Relaxed surfaces of YNb2O6 (Pnma)

Miller indices refer to the conventional cell with roughly a = 11.2 Å, b = 7.5 Å, c = 5.2 Å. A slab's termination, or an adsorbate's site, needn't be the most stable one. Unless it was free, the lattice is the bulk crystal's, which may come from another functional.

A (201) slab (24 Nb, 72 O and 12 Y atoms, net moment 12 μB), relaxed in r2SCAN with the first 42 atoms held:
108
Lattice="7.496 0 0 0 15.3516 0 0 0 26.5902" pbc="T T F"
O 1.874 7.824 11.228
O 4.255 6.352 11.292
O 6.989 6.352 11.292
O 5.622 11.037 11.538
O 0.507 12.51 11.474
O 3.241 12.51 11.474
O 1.874 15.06 11.708
Y 1.874 1.977 11.882
Nb 0.067 14.274 12.068
Nb 3.681 14.274 12.068
Nb 3.815 10.745 12.352
Nb 7.429 10.745 12.352
O 0.507 3.863 12.531
O 3.241 3.863 12.531
O 4.076 8.792 12.491
O 7.168 8.792 12.491
O 5.622 13.939 12.452
O 4.076 1.049 12.564
O 7.168 1.049 12.564
O 1.874 10.391 12.718
Y 5.622 7.159 13.116
Y 1.874 8.192 13.474
O 5.622 4.96 13.872
O 0.328 14.302 14.026
O 3.42 14.302 14.026
O 1.874 1.413 14.138
O 0.328 6.559 14.099
O 3.42 6.559 14.099
O 4.255 11.488 14.059
O 6.989 11.488 14.059
Nb 0.067 4.607 14.238
Nb 3.681 4.607 14.238
Nb 3.815 1.078 14.522
Nb 7.429 1.078 14.522
Y 5.622 13.374 14.708
O 5.622 0.292 14.883
O 4.255 2.842 15.116
O 6.989 2.842 15.116
O 1.874 4.314 15.052
O 0.507 9 15.298
O 3.241 9 15.298
O 5.622 7.528 15.362
O 0.317 0.554 7.57
O 3.431 0.554 7.57
O 1.874 3.123 7.644
O 5.622 14.228 7.772
Nb 0.128 2.335 8.283
Nb 3.62 2.335 8.283
Y 1.874 5.489 8.34
Nb 3.851 14.252 8.519
Nb 7.393 14.252 8.519
O 5.622 2.092 8.581
O 3.955 12.285 8.67
O 7.288 12.285 8.67
O 1.874 13.866 8.743
O 3.882 4.508 8.772
O 7.361 4.508 8.772
O 0.532 7.307 8.795
O 3.216 7.307 8.795
Y 5.622 10.87 9.411
Y 1.874 11.756 9.691
O 5.622 8.557 9.927
O 0.296 2.42 10.248
O 3.452 2.42 10.248
O 0.331 10.064 10.22
O 3.417 10.064 10.22
O 4.262 14.953 10.203
O 6.982 14.953 10.203
O 1.874 4.92 10.429
Nb 0.063 8.072 10.352
Nb 3.685 8.072 10.352
Nb 3.854 4.558 10.674
Nb 7.39 4.558 10.674
Y 5.622 1.525 10.877
O 5.622 3.764 11.109
O 1.874 11.588 15.482
Y 1.874 13.826 15.713
Nb 0.106 10.794 15.916
Nb 3.642 10.794 15.916
Nb 3.811 7.28 16.238
Nb 7.433 7.28 16.238
O 5.622 10.432 16.161
O 4.044 12.932 16.343
O 7.2 12.932 16.343
O 0.514 0.398 16.387
O 3.234 0.398 16.387
O 4.079 5.288 16.37
O 7.165 5.288 16.37
O 1.874 6.795 16.663
Y 5.622 3.596 16.899
Y 1.874 4.481 17.179
O 5.622 1.486 17.847
O 4.28 8.045 17.795
O 6.964 8.045 17.795
O 0.134 10.843 17.818
O 3.613 10.843 17.818
O 0.207 3.067 17.92
O 3.54 3.067 17.92
O 1.874 13.26 18.009
Nb 0.103 1.1 18.072
Nb 3.645 1.1 18.072
Y 5.622 9.863 18.25
Nb 3.876 13.017 18.308
Nb 7.368 13.017 18.308
O 1.874 1.124 18.819
O 5.622 12.229 18.946
O 4.065 14.797 19.02
O 7.179 14.797 19.02

A (110) slab (16 Nb, 48 O and 8 Y atoms, net moment 4 μB), relaxed in r2SCAN:
72
Lattice="5.1903 0 0 0 13.5685 0 0 0 28.0354" pbc="T T F"
O 2.611 3.922 7.225
O 4.146 11.561 8.305
O 1.351 1.274 8.532
O 3.559 6.975 8.624
Nb 2.378 3.084 8.702
O 1.666 9.25 8.744
O 3.771 1.666 8.927
Y 2.789 13.234 9.08
Nb 0.095 10.483 9.223
O 0.545 3.462 9.392
Y 4.863 5.502 9.686
Nb 2.704 8.091 9.768
O 1.385 11.752 9.888
Nb 0.11 1.603 10.122
O 2.959 4.39 10.109
O 4.401 9.081 10.177
O 1.316 6.851 10.451
O 4.206 13.316 10.779
O 1.476 0.514 11.045
O 3.823 6.725 11.302
O 2.121 9.221 11.586
Nb 0.338 12.15 11.576
O 4.196 2.202 11.756
O 0.565 4.593 11.812
Nb 2.405 5.455 11.836
Y 0.21 8.204 12.225
O 4.64 10.55 12.414
O 2.102 11.888 12.571
Y 2.909 0.615 12.765
Nb 4.996 3.415 13.096
Nb 2.852 10.209 13.113
O 3.123 4.287 13.161
O 1.745 6.769 13.161
O 4.913 13.234 13.349
O 1.244 2.153 13.591
O 3.825 8.456 13.877
O 1.365 9.253 14.159
O 3.947 1.988 14.444
O 0.277 4.476 14.686
Nb 0.195 0.727 14.94
Nb 2.339 7.5 14.923
O 3.445 10.941 14.875
O 2.067 13.423 14.875
Y 2.282 3.526 15.27
O 3.088 5.822 15.464
O 0.551 7.16 15.622
Y 4.98 9.506 15.81
Nb 2.786 12.255 16.2
O 4.625 13.117 16.223
O 0.994 1.939 16.279
O 3.07 8.489 16.449
Nb 4.853 5.559 16.46
O 1.367 10.985 16.734
O 3.714 3.627 16.99
O 0.985 4.393 17.256
O 3.875 10.859 17.584
Nb 5.081 2.538 17.913
O 0.789 8.628 17.859
O 2.231 13.32 17.926
O 3.806 5.958 18.147
Nb 2.486 9.619 18.267
Y 0.327 12.208 18.35
O 4.645 0.68 18.644
Nb 5.095 7.227 18.812
Y 2.401 4.476 18.955
O 1.42 2.475 19.108
Nb 2.812 1.057 19.333
O 3.525 8.46 19.291
O 1.631 10.735 19.412
O 3.839 2.867 19.503
O 1.044 6.148 19.73
O 2.58 0.219 20.81

A (101) slab (24 Nb, 72 O and 12 Y atoms, net moment 11.7 μB), relaxed in r2SCAN:
108
Lattice="7.496 0 0 0 12.444 0 0 0 29.4286" pbc="T T F"
Y 1.874 7.777 7.869
O 0.505 3.414 8.178
O 3.243 3.414 8.178
Y 1.874 1.574 8.338
O 1.874 11.593 8.367
O 0.406 6.435 8.732
O 3.342 6.435 8.732
O 0.439 9.113 8.869
O 3.309 9.113 8.869
O 3.9 0.766 9.063
O 7.344 0.766 9.063
O 5.622 4.801 9.231
Nb 0.11 11.052 9.242
Nb 3.638 11.052 9.242
Nb 0.049 4.639 9.411
Nb 3.699 4.639 9.411
O 5.622 10.833 9.53
O 5.622 7.896 9.823
O 1.874 4.652 10.322
Nb 3.825 7.794 10.392
Nb 7.419 7.794 10.392
O 1.874 1.634 10.508
Nb 3.852 1.404 10.864
Nb 7.391 1.404 10.864
O 4.23 3.268 10.918
O 7.014 3.268 10.918
O 1.874 7.656 10.933
O 0.315 11.678 11.09
O 3.433 11.678 11.09
O 4.038 6.044 11.265
O 7.206 6.044 11.265
O 5.622 0.73 11.47
O 4.22 8.994 11.933
O 7.024 8.994 11.933
Y 5.622 10.944 11.966
Y 5.622 4.661 12.291
Y 1.874 5.737 12.302
O 0.506 1.276 12.843
O 3.242 1.276 12.843
Y 1.874 11.74 12.795
O 1.874 9.493 13.339
O 0.346 4.347 13.47
O 3.402 4.347 13.47
O 5.622 2.765 13.724
O 4.076 11.05 13.713
O 7.168 11.05 13.713
Nb 0.062 8.875 13.839
Nb 3.686 8.875 13.839
O 0.511 7.036 13.883
O 3.237 7.036 13.883
Nb 0.058 2.535 14.193
Nb 3.69 2.535 14.193
O 5.622 8.674 14.336
O 5.622 5.615 14.377
O 1.874 2.499 15.051
O 1.874 11.885 15.093
Nb 3.806 5.579 15.235
Nb 7.438 5.579 15.235
O 4.259 1.079 15.545
O 6.985 1.079 15.545
Nb 3.81 11.683 15.589
Nb 7.434 11.683 15.589
O 1.874 5.35 15.705
O 0.328 9.509 15.716
O 3.42 9.509 15.716
O 4.094 3.768 15.959
O 7.15 3.768 15.959
O 5.622 11.066 16.089
O 4.254 6.838 16.586
O 6.99 6.838 16.586
Y 5.622 8.819 16.633
Y 5.622 2.377 17.126
Y 1.874 3.454 17.137
Y 1.874 9.614 17.463
O 0.472 11.565 17.495
O 3.276 11.565 17.495
O 1.874 7.384 17.958
O 0.29 2.071 18.164
O 3.458 2.071 18.164
O 4.063 8.88 18.338
O 7.181 8.88 18.338
O 5.622 0.459 18.495
O 0.482 4.847 18.51
O 3.266 4.847 18.51
Nb 0.104 6.71 18.565
Nb 3.643 6.71 18.565
O 5.622 6.481 18.92
Nb 0.077 0.32 19.037
Nb 3.671 0.32 19.037
O 5.622 3.462 19.107
O 1.874 0.218 19.605
O 1.874 9.725 19.899
Nb 3.797 3.475 20.017
Nb 7.447 3.475 20.017
O 1.874 3.314 20.197
Nb 3.858 9.507 20.186
Nb 7.386 9.507 20.186
O 0.152 7.349 20.365
O 3.596 7.349 20.365
O 4.187 11.446 20.56
O 7.057 11.446 20.56
O 4.154 1.679 20.697
O 7.09 1.679 20.697
Y 5.622 6.54 21.091
O 5.622 8.965 21.061
O 4.253 4.7 21.25
O 6.991 4.7 21.25
Y 5.622 0.338 21.56

A (010) slab (16 Nb, 48 O and 8 Y atoms, net moment 8 μB), relaxed in r2SCAN:
72
Lattice="5.1903 0 0 0 11.3099 0 0 0 30.2919" pbc="T T F"
O 1.652 4.398 7.618
O 2.275 7.305 7.707
Y 0.434 6.178 7.896
O 3.548 2.526 8.813
O 4.814 8.158 8.796
O 4.478 11.154 8.784
Nb 2.464 4.003 9.221
O 3.935 5.401 9.153
Nb 2.947 7.316 9.43
Nb 0.303 9.756 9.614
Nb 4.992 1.52 9.74
O 1.395 5.927 9.836
O 0.801 3.156 9.938
O 2.137 9.184 9.905
O 1.332 0.344 10.077
O 3 4.021 11.302
Y 5.001 5.129 11.337
O 3.641 6.998 11.341
O 4.166 1.261 11.365
O 4.806 9.719 11.355
Y 2.733 10.765 11.552
O 0.587 3.284 12.722
O 1.952 8.914 12.735
O 1.377 5.892 12.872
O 1.241 0.21 13.059
Nb 2.817 7.219 13.136
Nb 2.425 3.976 13.2
Nb 5.006 1.595 13.303
Nb 0.18 9.639 13.447
O 3.861 5.331 13.525
O 3.931 11.005 13.64
O 3.156 2.306 13.743
O 4.633 7.897 13.813
O 1.663 4.317 15.053
Y 0.243 6.099 15.083
O 2.269 7.264 15.059
Y 2.352 0.444 15.209
O 0.326 1.609 15.233
O 0.932 9.972 15.239
O 3.153 2.242 16.479
O 4.629 7.961 16.549
O 3.854 5.35 16.652
Nb 2.415 3.984 16.845
O 3.925 10.986 16.767
Nb 2.78 7.249 16.989
Nb 0.171 9.631 17.092
Nb 4.968 1.564 17.156
O 1.354 5.865 17.233
O 1.218 0.237 17.42
O 0.643 3.259 17.557
O 2.008 8.939 17.57
Y 5.052 5.11 18.74
O 2.979 4.064 18.937
O 3.619 6.916 18.927
O 4.144 1.343 18.951
O 4.785 9.675 18.99
Y 2.785 10.784 18.955
O 1.263 5.999 20.215
O 0.458 3.529 20.387
O 1.794 8.811 20.354
O 1.2 0.272 20.456
Nb 2.793 7.175 20.552
Nb 2.292 4.101 20.678
Nb 4.838 1.661 20.862
Nb 0.131 9.658 21.071
O 3.85 11.056 21.139
O 2.972 2.503 21.495
O 3.307 5.499 21.508
O 4.237 8.181 21.479
Y 2.162 0.523 22.396
O 0.32 1.65 22.585
O 0.944 10.053 22.674
